Relaxed surfaces of Bi2As3O12Sb3 (Pc)

Miller indices refer to the conventional cell with roughly a = 9.1 Å, b = 13.1 Å, c = 6.8 Å, beta = 126.1°. A slab's termination, or an adsorbate's site, needn't be the most stable one. Unless it was free, the lattice is the bulk crystal's, which may come from another functional.

A (010) slab (6 As, 4 Bi, 24 O and 6 Sb atoms), relaxed in r2SCAN with the first 20 atoms held:
40
Lattice="6.838 0 0 1.4162 7.3743 0 0 0 25.4681" pbc="T T F"
O 6.852 0.466 10.024
O 4.145 4.136 10.058
Bi 4.1 0.699 10.71
Bi 1.409 4.38 10.659
O 1.957 2.29 10.756
O 6.077 5.975 10.771
O 3.677 7.236 11.449
As 0.917 1.016 11.464
O 6.416 3.555 11.457
As 5.059 4.692 11.497
O 4.54 0.065 13.842
Sb 7.55 6.274 13.897
As 3.215 2.641 13.991
O 1.786 3.721 14.029
O 2.221 1.28 14.569
O 6.322 4.902 14.605
Sb 4.262 6.736 14.622
Sb 6.852 2.99 14.691
O 4.031 3.134 15.491
O 1.456 6.907 15.591
As 4.343 0.977 7.242
As 1.647 4.668 7.22
O 2.981 3.517 7.336
O 7.098 7.2 7.329
O 5.386 2.283 7.905
O 2.669 5.971 7.912
Bi 0.669 0.682 8.034
Bi 4.806 4.363 8.064
O 3.432 0.487 8.705
O 7.551 4.165 8.671
O 4.909 6.874 16.482
O 0.641 3.122 16.579
Sb 3.466 3.02 17.389
O 2.907 4.919 17.543
Sb 7.719 6.78 17.462
O 5.648 1.312 17.564
O 5.232 3.776 17.981
O 1.167 0.126 18.144
As 6.652 2.693 18.098
Sb 4.149 6.313 18.2

A (011) slab (18 As, 12 Bi, 72 O and 18 Sb atoms), relaxed in r2SCAN with the first 40 atoms held:
120
Lattice="9.1529 0 0 4.0505 14.4443 0 0 0 28.3773" pbc="T T F"
O 9.29 3.717 12.323
As 4.834 13.802 12.418
As 9.428 13.774 12.4
O 4.703 3.749 12.509
Sb 9.528 5.688 12.523
Sb 4.928 5.701 12.671
O 7.702 13.607 12.763
O 12.267 13.605 12.791
O 12.055 10.544 12.901
O 7.495 10.573 12.92
O 2.23 5.498 13.207
O 6.843 5.509 13.277
As 2.809 8.807 13.337
As 7.403 8.839 13.344
O 5.265 12.527 13.602
O 9.839 12.511 13.602
O 5.677 8.702 13.719
O 10.242 8.684 13.74
Sb 7.503 2.143 14.04
Sb 2.903 2.029 14.136
Bi 11.847 12.118 14.302
Bi 7.287 12.17 14.31
O 9.068 5.59 14.494
O 4.49 5.743 14.615
O 4.818 1.738 14.701
O 9.358 1.795 14.659
As 7.351 5.43 14.982
Sb 2.608 5.466 15.143
O 3.24 8.876 15.075
O 7.814 8.887 15.087
O 7.265 3.681 15.288
O 2.677 3.528 15.398
O 2.465 0.628 15.485
O 7.043 0.822 15.507
Bi 5.262 8.63 15.829
Bi 9.822 8.673 15.86
As 5.326 0.592 15.966
O 5.469 10.743 15.97
O 10.03 10.776 15.976
Sb 0.582 0.453 16.055
Sb 4.372 7.483 7.621
O 3.028 1.341 7.764
O 7.653 1.431 7.805
As 4.655 1.917 7.765
Sb 8.957 7.395 7.787
O 6.753 12.836 7.849
As 9.301 1.935 7.876
O 4.088 5.61 7.95
O 11.355 12.932 7.891
As 6.769 11.087 8.1
As 11.343 11.18 8.086
O 6.273 7.452 8.243
O 10.91 7.507 8.33
O 8.799 5.57 8.357
O 5.06 10.826 8.522
O 9.633 10.919 8.495
Sb 2.641 4.452 8.811
O 0.631 0.574 8.88
O 5.21 0.677 8.892
Sb 7.234 4.317 9.029
O 4.357 3.277 9.195
Bi 6.704 14.282 9.31
Bi 11.303 14.39 9.348
O 9.015 3.179 9.435
O 3.951 8.015 9.537
O 8.515 8.12 9.603
O 7.21 11.044 9.866
O 11.778 11.064 9.856
As 2.296 7.547 10.033
Sb 6.687 7.623 10.165
O 2.505 5.798 10.311
O 6.913 5.689 10.457
Bi 9.236 10.754 10.547
O 6.688 2.92 10.564
O 2.201 3.086 10.588
Bi 4.623 10.788 10.58
O 4.899 12.917 10.874
O 9.489 12.898 10.865
Sb 4.883 2.441 11.028
As 9.78 2.548 11.041
As 9.615 11.849 17.326
As 5.104 11.852 17.295
O 5.271 1.578 17.475
O 0.702 1.591 17.67
Sb 5.562 3.552 17.698
O 8.029 11.286 17.719
O 3.508 11.359 17.712
Sb 10.111 3.549 17.839
O 7.71 8.424 17.911
O 3.257 8.454 17.96
As 3.287 6.702 18.319
As 7.861 6.687 18.324
O 7.404 3.312 18.411
O 2.865 3.347 18.474
O 6.167 6.307 18.718
O 10.722 6.444 18.681
Sb 3.648 0.002 19.024
O 10.291 11.119 18.996
O 5.735 11.19 19.062
Sb 12.215 14.334 19.199
Bi 7.589 9.879 19.448
Bi 3.114 9.941 19.469
O 5.003 13.816 19.578
O 9.552 13.917 19.598
O 5.098 3.475 19.672
O 9.664 3.64 19.784
O 3.675 6.791 20.091
O 8.258 6.928 20.08
As 3.406 3.186 20.168
Sb 7.824 3.237 20.337
O 5.814 8.837 20.31
O 3.459 1.419 20.355
O 7.256 12.981 20.43
O 8.046 1.305 20.52
O 10.571 8.865 20.469
As 5.587 12.441 20.494
O 11.837 12.9 20.58
Bi 5.755 6.849 20.717
Bi 10.365 6.864 20.722
Sb 9.982 12.337 20.652

A (011) slab (24 As, 16 Bi, 96 O and 24 Sb atoms), relaxed in r2SCAN with the first 28 atoms held:
160
Lattice="9.1529 0 0 4.0505 14.4443 0 0 0 33.47" pbc="T T F"
As 7.351 5.43 14.982
Sb 2.608 5.466 15.143
O 3.24 8.876 15.075
O 7.814 8.887 15.087
O 7.265 3.681 15.288
O 2.677 3.528 15.398
O 2.465 0.628 15.485
O 7.043 0.822 15.507
Bi 5.262 8.63 15.829
Bi 9.822 8.673 15.86
As 5.326 0.592 15.966
O 5.469 10.743 15.97
O 10.03 10.776 15.976
Sb 0.582 0.453 16.055
O 5.24 1.616 17.415
As 5.378 11.673 17.493
As 9.936 11.701 17.511
O 0.652 1.647 17.602
Sb 5.477 3.587 17.615
Sb 10.03 3.6 17.764
O 3.652 11.506 17.856
O 8.216 11.504 17.883
O 8.004 8.443 17.993
O 3.444 8.471 18.013
O 7.333 3.397 18.3
O 2.793 3.408 18.369
As 3.352 6.738 18.437
As 7.911 6.706 18.429
Sb 4.369 7.473 7.593
O 3.009 1.317 7.771
O 7.621 1.391 7.803
As 4.637 1.89 7.771
Sb 8.948 7.379 7.77
O 6.729 12.816 7.849
As 9.27 1.898 7.866
O 4.091 5.603 7.938
O 11.306 12.907 7.878
As 6.736 11.063 8.069
As 11.302 11.151 8.052
O 6.269 7.456 8.219
O 10.902 7.497 8.307
O 8.792 5.563 8.371
O 5.026 10.796 8.482
O 9.595 10.877 8.461
Sb 2.632 4.447 8.789
O 0.603 0.549 8.89
O 5.185 0.668 8.922
Sb 7.213 4.323 9.024
O 4.346 3.269 9.176
Bi 6.678 14.26 9.311
Bi 11.274 14.355 9.343
O 8.992 3.147 9.391
O 3.943 8.011 9.509
O 8.509 8.119 9.581
O 7.173 10.978 9.835
O 11.74 11.017 9.82
As 2.288 7.541 10.009
Sb 6.674 7.636 10.143
O 2.497 5.795 10.292
O 6.885 5.706 10.445
O 2.19 3.08 10.54
Bi 4.585 10.719 10.537
Bi 9.201 10.69 10.512
O 6.673 2.956 10.57
O 9.432 12.838 10.84
O 4.87 12.843 10.851
Sb 4.864 2.488 11.032
As 9.76 2.583 11.014
O 9.242 3.842 12.176
O 4.615 3.866 12.435
As 4.83 13.747 12.376
As 9.412 13.735 12.358
Sb 9.536 5.759 12.511
Sb 4.925 5.771 12.667
O 7.68 13.627 12.771
O 12.251 13.609 12.778
O 7.466 10.549 12.903
O 12.008 10.516 12.88
O 2.228 5.53 13.228
O 6.836 5.528 13.301
As 2.801 8.799 13.328
As 7.396 8.836 13.335
O 5.236 12.495 13.608
O 9.809 12.483 13.593
O 5.672 8.684 13.747
O 10.236 8.646 13.769
Sb 7.506 2.146 14.025
Sb 2.906 2.028 14.119
Bi 11.831 12.109 14.242
Bi 7.275 12.157 14.261
O 9.065 5.59 14.494
O 4.486 5.77 14.64
O 4.817 1.748 14.718
O 9.355 1.806 14.676
O 5.774 10.406 18.733
O 10.355 10.426 18.735
O 10.774 6.63 18.835
O 6.185 6.614 18.852
Sb 3.475 0.107 19.139
Sb 12.082 14.412 19.244
Bi 7.798 10.028 19.366
Bi 3.241 10.078 19.373
O 5.017 3.533 19.609
O 9.592 3.675 19.729
O 9.378 14.235 19.79
O 4.836 14.172 19.862
As 3.296 3.361 20.073
Sb 7.703 3.376 20.229
O 8.342 6.743 20.176
O 3.76 6.771 20.187
O 3.229 1.624 20.414
O 7.79 1.452 20.526
O 11.632 13.008 20.596
O 7.067 13.224 20.618
Bi 5.748 6.438 20.923
Bi 10.345 6.359 20.894
Sb 9.74 12.837 21.125
As 5.355 12.965 21.052
O 6.09 8.483 21.348
O 10.668 8.407 21.398
As 5.613 9.681 22.531
As 10.207 9.673 22.495
O 5.297 13.893 22.593
Sb 1.512 1.427 22.834
O 9.856 13.924 22.77
O 3.991 9.212 22.918
O 8.589 9.255 22.93
Sb 6.069 1.435 22.969
O 3.705 6.29 23.026
O 8.374 6.307 23.078
As 3.813 4.55 23.426
As 8.388 4.559 23.428
O 3.36 1.206 23.539
O 7.975 1.216 23.599
O 2.109 4.191 23.806
O 6.667 4.296 23.783
O 6.234 9.013 24.223
Sb 3.666 12.307 24.174
O 10.84 9.106 24.253
Sb 8.189 12.203 24.339
Bi 3.55 7.751 24.566
Bi 8.225 7.781 24.61
O 10.13 11.718 24.739
O 1.053 1.344 24.802
O 5.522 11.809 24.758
O 5.623 1.517 24.911
O 8.773 4.627 25.197
O 4.199 4.754 25.186
As 8.51 1.057 25.298
O 10.897 6.7 25.396
Sb 3.78 1.118 25.466
O 12.616 13.74 25.489
O 6.499 6.7 25.57
O 3.226 10.878 25.603
O 8.053 13.636 25.643
As 10.704 10.35 25.676
O 7.813 10.804 25.748
Bi 1.704 4.715 25.813
Bi 6.307 4.701 25.829
Sb 5.956 10.253 25.849

A (10-1) slab (12 As, 8 Bi, 48 O and 12 Sb atoms), relaxed in r2SCAN with the first 28 atoms held:
80
Lattice="7.509 0 0 0 13.3524 0 0 0 28.0917" pbc="T T F"
O 4.636 8.687 11.713
O 0.92 4.478 11.751
O 7.014 1.407 12.145
O 3.263 11.961 12.151
O 6.006 5.241 12.588
O 2.321 8.148 12.602
O 4.701 2.093 12.934
O 0.935 11.267 12.908
As 3.845 8.725 13.321
Sb 0.076 4.533 13.535
Sb 4.229 5.327 13.47
Sb 0.555 8.094 13.577
O 1.75 0.66 13.945
O 4.483 7.225 14.029
O 5.488 12.658 13.952
O 0.839 6.227 14.146
Bi 5.857 1.295 14.577
Bi 2.104 12.006 14.557
As 2.46 2.101 14.728
As 6.206 11.219 14.745
O 5.281 4.666 15.071
O 1.565 8.874 15.108
O 3.908 1.392 15.509
O 0.15 11.946 15.503
O 6.651 8.111 15.945
O 2.966 5.205 15.959
O 1.58 2.085 16.265
O 5.346 11.259 16.292
O 0.332 0.539 7.452
O 4.098 12.893 7.526
As 0.989 2.035 7.963
As 4.792 11.394 8
Bi 0.844 11.856 8.34
Bi 4.568 1.57 8.354
O 0.527 9.689 8.673
O 4.309 3.782 8.828
O 2.497 1.446 8.87
O 6.28 12.013 8.902
O 1.956 5.036 9.247
O 5.584 8.096 9.214
O 0.173 2.134 9.581
O 3.979 11.24 9.609
Sb 3.819 7.855 10.038
As 3.359 4.383 10.143
Sb 0.171 5.306 10.068
Sb 7.095 8.911 10.171
O 4.838 0.87 10.483
O 0.525 7.197 10.527
O 1.124 12.558 10.485
O 4.127 5.971 10.613
Bi 1.447 1.373 11.093
Bi 5.209 12.09 11.113
As 5.63 2.276 11.446
As 1.882 11.133 11.418
As 4.425 4.409 16.592
Sb 0.632 9.073 16.82
Sb 4.936 7.881 16.922
Sb 1.271 5.42 17.061
O 5.96 0.825 17.385
O 5.208 5.826 17.597
O 1.972 12.615 17.639
O 1.488 7.429 17.786
As 6.772 2.377 17.866
Bi 2.511 1.272 17.994
As 3.002 11.143 17.981
Bi 6.28 12.175 17.976
O 5.995 8.715 18.397
O 2.382 4.579 18.469
O 4.332 11.997 18.809
O 0.597 1.733 18.858
O 5.685 2.983 19.112
O 7.446 5.08 19.257
O 3.766 7.968 19.304
O 2.18 10.349 19.292
Sb 5.506 5.057 19.633
Sb 1.868 8.173 19.818
As 5.313 8.519 20.079
Sb 1.555 4.554 20.277
O 5.989 6.982 20.412
O 2.094 6.339 20.687

A (100) slab (12 As, 8 Bi, 48 O and 12 Sb atoms), relaxed in r2SCAN with the first 36 atoms held:
80
Lattice="6.838 0 0 0 13.3524 0 0 0 29.4119" pbc="T T F"
O 2.142 0.694 11.504
O 5.561 12.658 11.504
Bi 6.244 1.295 11.748
Bi 2.825 12.057 11.748
As 3.056 2.134 12.06
As 6.475 11.219 12.06
O 4.319 5.241 12.271
O 0.9 8.111 12.271
O 4.074 1.407 13.344
O 0.655 11.946 13.344
Sb 5.547 4.533 13.642
Sb 2.128 8.819 13.642
Sb 2.259 5.258 14.105
Sb 5.678 8.094 14.105
O 6.291 6.227 14.276
O 2.872 7.125 14.276
O 1.674 2.085 14.604
O 5.093 11.267 14.604
O 3.954 4.478 14.808
O 0.535 8.874 14.808
O 6.265 0.66 15.208
O 2.846 12.692 15.208
Bi 3.514 1.347 15.441
Bi 0.095 12.006 15.441
As 0.33 2.101 15.758
As 3.749 11.252 15.758
O 1.635 5.205 16.023
O 5.054 8.148 16.023
O 1.37 1.392 17.033
O 4.789 11.961 17.033
As 2.628 4.628 17.384
As 6.047 8.725 17.384
Sb 6.266 5.327 17.733
Sb 2.847 8.025 17.733
O 3.444 6.127 17.877
O 0.025 7.225 17.877
O 0.436 1.916 7.253
O 3.855 11.436 7.253
O 4.853 0.713 7.917
O 1.434 12.639 7.917
As 5.844 2.153 8.244
As 2.425 11.199 8.244
Bi 1.931 1.222 8.581
Bi 5.35 12.131 8.581
O 6.694 5.522 8.998
O 3.275 7.83 8.998
O 6.81 1.314 9.635
O 3.391 12.038 9.635
As 1.024 4.711 9.976
As 4.443 8.641 9.976
Sb 4.922 5.365 10.287
Sb 1.503 7.987 10.287
O 1.891 6.066 10.718
O 5.31 7.287 10.718
O 4.392 1.965 10.886
O 0.973 11.388 10.886
O 6.559 4.373 11.208
O 3.14 8.98 11.208
O 3.865 0.885 18.508
O 1.205 4.792 18.53
O 4.624 8.56 18.53
O 0.446 12.468 18.508
O 6.057 2.656 18.584
O 2.638 10.697 18.584
Bi 0.97 1.114 19.145
Bi 4.389 12.238 19.145
As 4.757 2.019 19.583
As 1.338 11.334 19.583
O 5.823 5.379 19.737
O 2.404 7.974 19.737
O 5.776 0.763 20.281
O 2.357 12.589 20.281
Sb 0.328 4.435 20.992
Sb 4.173 5.38 20.988
Sb 0.754 7.973 20.988
Sb 3.747 8.917 20.992
O 1.151 6.13 21.507
O 4.57 7.222 21.507
O 5.55 4.612 22.135
O 2.131 8.74 22.135

A (210) slab (18 As, 12 Bi, 72 O and 18 Sb atoms), relaxed in r2SCAN with the first 48 atoms held:
120
Lattice="6.838 0 0 1.4162 27.7043 0 0 0 25.1362" pbc="T T F"
O 6.621 7.451 10.563
O 3.954 21.13 10.642
O 3.373 1.231 10.796
O 0.9 11.086 10.784
O 7.493 15.068 10.798
O 5.054 24.991 10.837
O 4.413 4.927 11.087
O 1.674 18.769 11.083
O 4.319 8.32 11.548
O 1.635 22.154 11.62
Sb 2.128 12.134 11.918
O 2.142 3.733 12.02
O 6.265 17.557 12.045
As 6.047 25.91 11.996
Bi 6.244 4.377 12.095
Bi 3.514 18.28 12.087
O 0.994 0.891 12.201
As 3.056 5.268 12.172
O 5.093 14.75 12.193
As 7.168 19.092 12.192
O 5.561 2.395 12.389
O 2.846 16.284 12.397
Sb 2.847 25.328 12.518
Sb 5.678 11.558 12.557
Bi 2.825 1.88 12.784
Bi 6.933 15.684 12.804
O 6.863 24.595 12.87
O 2.872 10.67 12.979
O 7.373 12.497 13.026
O 4.618 26.16 13.046
Sb 5.547 8.003 13.058
As 2.628 21.96 13.086
O 6.291 9.804 13.218
Sb 6.266 22.727 13.236
O 3.444 23.537 13.162
As 6.475 1.155 13.308
Sb 2.259 8.824 13.311
As 3.749 15.042 13.31
O 4.074 4.909 13.603
O 1.37 18.748 13.609
O 1.199 22.284 14.117
O 3.954 8.259 14.197
O 2.316 25.92 14.338
O 0.655 2.197 14.352
O 5.054 12.12 14.391
O 4.789 16.064 14.35
O 1.674 5.899 14.637
O 5.829 19.761 14.641
O 0.42 3.723 7.562
O 4.544 17.564 7.583
O 7.384 24.039 7.603
O 3.298 10.268 7.678
O 6.67 8.052 8.158
O 3.946 21.899 8.167
Sb 1.948 25.128 8.326
O 4.915 2.6 8.53
As 5.787 4.125 8.452
As 4.46 11.252 8.492
O 2.139 16.562 8.549
As 3.096 18.042 8.468
O 3.657 0.009 8.62
O 0.954 13.916 8.581
Sb 1.519 10.609 8.813
Sb 5.755 24.53 8.807
O 1.317 1.421 9.042
Bi 1.882 3.452 9.041
O 5.426 15.234 9.044
Bi 6.016 17.247 9.058
As 1.014 7.399 9.237
Sb 5.353 21.156 9.241
O 7.271 25.908 9.418
Sb 4.936 8.094 9.533
Bi 5.322 0.816 9.648
O 1.976 8.841 9.633
O 5.208 10.078 9.596
O 3.093 11.889 9.568
Bi 2.582 14.769 9.621
Sb 2.342 21.887 9.575
As 2.302 0.122 9.73
As 6.436 13.929 9.701
O 2.578 23.86 9.683
O 6.207 22.828 9.756
O 6.807 3.874 10.028
O 4.092 17.724 10.042
O 5.803 23.202 15.191
O 1.653 9.521 15.279
O 6.218 4.539 15.351
As 6.085 13.177 15.424
O 3.513 18.41 15.356
Sb 3.716 27.086 15.416
O 3.088 2.968 15.504
O 7.361 16.674 15.546
Sb 7.491 26.309 15.598
Bi 3.444 5.067 15.706
Sb 2.976 12.769 15.663
Bi 7.682 18.782 15.68
O 5.236 1.276 15.827
As 0.423 5.901 15.889
As 4.599 19.735 15.884
Sb 6.654 9.923 16.15
O 6.974 11.866 16.251
O 2.317 14.652 16.282
O 4.509 25.538 16.307
Bi 6.89 2.805 16.44
Sb 4.146 23.631 16.362
O 4.674 13.484 16.453
Bi 4.332 16.692 16.459
O 2.093 27.255 16.522
O 7.929 24.64 16.609
Sb 7.174 22.867 16.692
As 3.901 1.968 16.767
As 2.642 9.544 16.922
O 3.186 11.201 16.945
O 5.528 18.616 16.929
O 1.398 4.924 16.976
As 1.148 15.78 17.019
O 2.322 17.009 17.411
O 4.879 3.22 17.47
O 1.045 9.673 17.684
O 5.521 23.289 17.705

A (21-1) slab (18 As, 12 Bi, 72 O and 18 Sb atoms), relaxed in r2SCAN with the first 40 atoms held:
120
Lattice="11.0685 0 0 -5.0994 14.1082 0 0 0 26.951" pbc="T T F"
O 6.36 7.998 11.542
O 0.879 8.173 11.608
Bi 0.973 11.384 11.895
Bi 6.518 11.427 11.927
Sb 1.697 4.211 12.024
Sb 7.102 4.287 12.012
O 3.429 3.277 12.344
O 0.321 13.371 12.286
O 5.846 13.398 12.311
O 8.91 3.457 12.399
O -2.556 14.1 12.461
O 2.985 14.085 12.46
As 6.459 0.565 12.932
O 2.268 5.887 12.892
O 7.644 5.99 12.9
As 0.929 0.59 12.96
As 6.707 7.466 13.217
O -0.539 6.761 13.382
O 5.059 6.806 13.365
Sb 1.291 7.498 13.417
As -1.621 9.924 13.738
As 3.91 9.961 13.731
O -0.006 10.702 13.709
O 5.535 10.715 13.717
As 9.257 2.853 14.05
O -2.673 11.349 14.019
O 2.87 11.386 14.016
Sb 3.841 2.706 14.189
O 2.011 3.31 14.611
O 7.609 3.285 14.571
O -3.916 14.094 14.605
O 1.593 14.091 14.589
O -0.875 4.216 14.701
O 4.818 4.302 14.758
Bi -2.001 13.144 14.92
Bi 3.523 13.198 14.92
Sb -1.417 6.106 15.039
Sb 4.247 6.159 15.095
O -1.366 9.396 15.409
O 4.143 9.409 15.398
O 1.49 10.369 7.84
O 7.008 10.544 7.866
O 9.157 4.808 8.032
O 3.597 5.253 8.045
Bi -3.991 12.792 8.116
Bi 1.567 12.771 8.13
O 8.417 0.347 8.175
As 7.303 1.756 8.342
O 2.669 0.658 8.352
Sb 7.414 5.661 8.357
Sb 1.708 5.919 8.415
O 8.081 7.474 8.385
As 1.442 1.897 8.715
O 2.418 7.711 8.662
O 0.161 0.694 8.939
O 6.038 0.69 8.968
O 5.471 8.387 9.068
O -0.063 8.578 9.109
Sb 7.287 9.151 9.175
As 1.589 9.296 9.165
As 4.235 11.105 9.442
As 4.136 4.485 9.526
As -1.311 11.229 9.5
O 5.505 12.393 9.54
O 0.027 12.402 9.589
O 8.111 2.303 9.843
Sb -1.278 4.136 9.771
O 2.922 12.352 9.815
O -2.617 12.531 9.844
O -0.171 5.874 10.125
O 2.491 5.005 10.223
O 5.144 5.765 10.244
Bi 9.269 0.268 10.32
O 8.046 5.072 10.327
O 1.989 2.042 10.39
Bi 3.566 0.446 10.491
Sb -0.823 7.689 10.719
Sb 4.575 7.692 10.666
O 4.621 10.617 11.079
O -1.017 10.73 11.145
O 0.42 6.584 15.869
O 5.739 6.49 16.312
Bi 0.48 9.898 16.336
Bi 6.069 10.135 16.278
Sb 1.219 2.967 16.381
O 8.521 1.471 16.543
Sb 6.962 2.815 16.5
O 2.968 2.031 16.702
O 2.462 12.503 16.745
O -0.214 11.884 16.848
O -2.945 12.5 16.828
O 4.977 11.779 16.921
O 7.896 4.435 17.122
O 1.894 4.744 17.356
As 3.399 8.398 17.506
As 0.936 13.169 17.481
O -0.773 5.235 17.628
As 0.64 6.2 17.579
O 5.103 8.864 17.775
As -2.165 8.195 17.952
O -0.633 9.331 18.033
As -3.856 13.62 17.977
O -3.217 9.773 18.076
As 3.75 1.649 18.296
Sb 5.692 6.471 18.288
O 2.645 9.783 18.308
O 4.753 4.647 18.404
Sb 8.984 1.219 18.455
O 2.854 0.155 18.645
O -0.92 2.77 18.627
Bi 3.551 11.685 18.568
O 3.753 7.021 18.701
Bi -2 11.338 18.661
O 7.538 2.461 18.816
Sb 8.855 4.322 18.855
O 1.422 12.496 18.986
O -3.963 12.384 19.149
O 2.752 2.766 19.229
Sb 2.99 4.744 19.208
O -2.181 7.587 19.482

A (21-1) slab (30 As, 20 Bi, 120 O and 30 Sb atoms), relaxed in r2SCAN with the first 40 atoms held:
200
Lattice="11.0685 0 0 -5.0994 14.1082 0 0 0 35.5743" pbc="T T F"
O 0.391 6.527 15.853
O 5.979 6.702 15.92
Bi 6.073 9.913 16.206
Bi 0.549 9.956 16.239
Sb 6.797 2.74 16.335
Sb 1.133 2.816 16.324
O -0.123 11.927 16.623
O 5.42 11.9 16.598
O 8.528 1.806 16.656
O 2.941 1.985 16.711
O -2.984 12.614 16.771
O 2.544 12.629 16.773
O 7.367 4.416 17.204
O 1.675 4.519 17.211
As -4.609 13.202 17.244
As 0.929 13.227 17.272
As 0.738 5.995 17.529
O -0.91 5.335 17.677
O 4.561 5.29 17.694
Sb 6.39 6.026 17.729
As -2.059 8.49 18.043
As 3.479 8.452 18.05
O -0.434 9.244 18.028
O 5.093 9.231 18.02
O -3.099 9.915 18.327
O 2.427 9.878 18.331
As 3.287 1.382 18.362
Sb 8.94 1.235 18.501
O 1.64 1.814 18.882
O 7.11 1.839 18.923
O -4.376 12.62 18.901
O 1.184 12.623 18.917
O 4.224 2.744 19.013
O 9.917 2.83 19.07
Bi -2.446 11.727 19.232
Bi 3.099 11.672 19.231
Sb 3.683 4.635 19.351
Sb 9.346 4.688 19.407
O -1.826 7.937 19.71
O 3.733 7.925 19.721
O 1.556 10.385 7.864
O 7.084 10.497 7.916
O 8.57 0.3 8.097
O 9.104 4.753 8.068
Bi 1.583 12.646 8.138
Bi -3.89 12.717 8.082
As 7.411 1.663 8.241
O 3.662 5.345 8.153
O 2.771 0.658 8.328
Sb 7.409 5.702 8.389
O 8.171 7.481 8.387
Sb 1.642 5.902 8.518
O 2.337 7.733 8.638
As 1.54 1.872 8.712
O 0.277 0.623 8.962
O 6.243 0.662 9.068
O 5.583 8.324 9.158
Sb 7.384 9.115 9.239
As 1.683 9.312 9.216
O -0.038 8.819 9.283
As 4.271 10.988 9.421
O 5.473 12.365 9.361
As 4.202 4.528 9.576
As -1.296 11.194 9.601
O 0.065 12.359 9.621
O 8.316 2.373 9.676
Sb 9.631 3.949 9.788
O 2.976 12.257 9.766
O -2.596 12.541 9.847
Bi 9.45 0.087 10.148
O 0.139 6.045 10.064
O 2.566 5.014 10.291
O 2.094 2.03 10.378
O 8.023 5.11 10.354
O 5.229 5.783 10.381
Bi 3.631 0.411 10.478
Sb -0.697 7.677 10.783
Sb 4.636 7.693 10.759
O 4.7 10.596 11.066
O -1.074 10.836 11.289
O 6.361 8.106 11.73
O 0.905 8.288 11.796
Sb 1.744 4.24 12.037
Sb 7.063 4.443 12.097
Bi 6.58 11.272 12.067
Bi 0.941 11.382 12.052
O 5.939 13.282 12.195
O 3.524 3.466 12.372
O 8.897 3.665 12.357
O -2.528 14.102 12.4
O 0.272 13.343 12.462
O 2.964 13.89 12.464
As 0.95 0.525 12.875
As 6.549 0.53 12.882
O 2.259 5.909 12.977
O 7.606 6.076 13.048
O -0.535 6.724 13.418
O 5.013 6.806 13.433
As 6.63 7.531 13.393
Sb 1.281 7.491 13.556
As -1.66 9.857 13.801
As 3.839 9.934 13.785
O -0.077 10.698 13.829
O 5.449 10.753 13.785
As 9.23 2.9 13.969
O -2.75 11.288 14.036
O 2.767 11.339 14.056
Sb 3.856 2.723 14.163
O 7.593 3.324 14.533
O -3.929 14.056 14.536
O 6.714 0.152 14.626
O 2.008 3.282 14.592
O -0.886 4.195 14.716
O 4.822 4.291 14.828
Bi -2.019 13.112 14.893
Bi 3.482 13.22 14.852
Sb -1.431 6.088 15.067
Sb 4.211 6.135 15.163
O 4.114 9.392 15.437
O -1.412 9.365 15.473
O 5.469 5.037 20.218
O 0.008 5.239 20.221
Bi 0.107 8.48 20.528
Bi 5.662 8.533 20.533
Sb 0.82 1.267 20.636
Sb 6.263 1.325 20.651
O -0.556 10.468 20.872
O 2.523 0.293 20.99
O 5.007 10.505 20.967
O 8.053 0.494 21.055
O 2.124 11.134 21.087
O -3.403 11.159 21.113
O 1.412 2.957 21.461
O 6.823 3.039 21.517
As 0.51 11.706 21.621
As 6.063 11.785 21.625
As 5.852 4.483 21.876
O 9.693 3.797 22.022
Sb 0.434 4.563 22.02
O 4.257 3.737 22.064
As -2.54 7.028 22.239
As 3.042 6.985 22.181
O -0.947 7.834 22.312
O 4.617 7.862 22.281
O 7.459 8.456 22.544
O 1.964 8.349 22.581
As 3.347 13.965 22.699
Sb -2.13 13.807 22.824
O 0.694 10.99 23.215
O 6.857 0.227 23.332
O 1.198 0.479 23.326
O 9.421 1.237 23.318
O 6.334 11.198 23.288
O 3.975 1.26 23.364
Bi -2.869 10.174 23.505
Bi 2.665 10.131 23.568
Sb 3.267 3.073 23.656
Sb 8.767 3.093 23.651
O 3.326 6.261 23.756
O 8.687 6.47 23.894
O -0.503 3.673 24.537
Bi 5.117 7.103 24.747
Bi -0.506 6.858 24.877
O 4.683 3.47 24.966
Sb -4.77 14.102 25.011
Sb 1.025 13.852 25.233
O 3.974 8.757 25.316
O 1.525 9.444 25.328
O 2.589 12.501 25.258
O 7.24 9.499 25.413
O -3.023 13.158 25.373
O -1.127 8.826 25.521
O 6.928 1.454 25.832
O 0.947 1.77 26.028
As 2.465 5.369 26.038
As 0.033 10.118 26.121
O 9.359 2.246 26.207
As -0.308 3.241 26.235
O 4.088 6.017 26.329
As 7.87 5.157 26.376
O -1.641 6.223 26.536
As 6.29 10.608 26.537
O 6.87 6.72 26.664
O 1.593 6.73 26.785
Sb 4.715 3.378 26.92
As -2.304 12.749 26.977
O 3.761 1.6 27.093
Bi 2.642 8.562 27.08
Bi -2.981 8.288 27.234
Sb 3.047 12.335 27.18
O 2.808 4.054 27.284
O -3.216 11.251 27.288
O 4.158 13.931 27.288
O 1.542 13.534 27.447
Sb 7.979 1.398 27.51
O 0.592 9.463 27.61
O 6.131 9.338 27.674
O 7.871 4.367 27.833
Sb 1.988 1.721 27.875
O -3.339 13.861 27.895
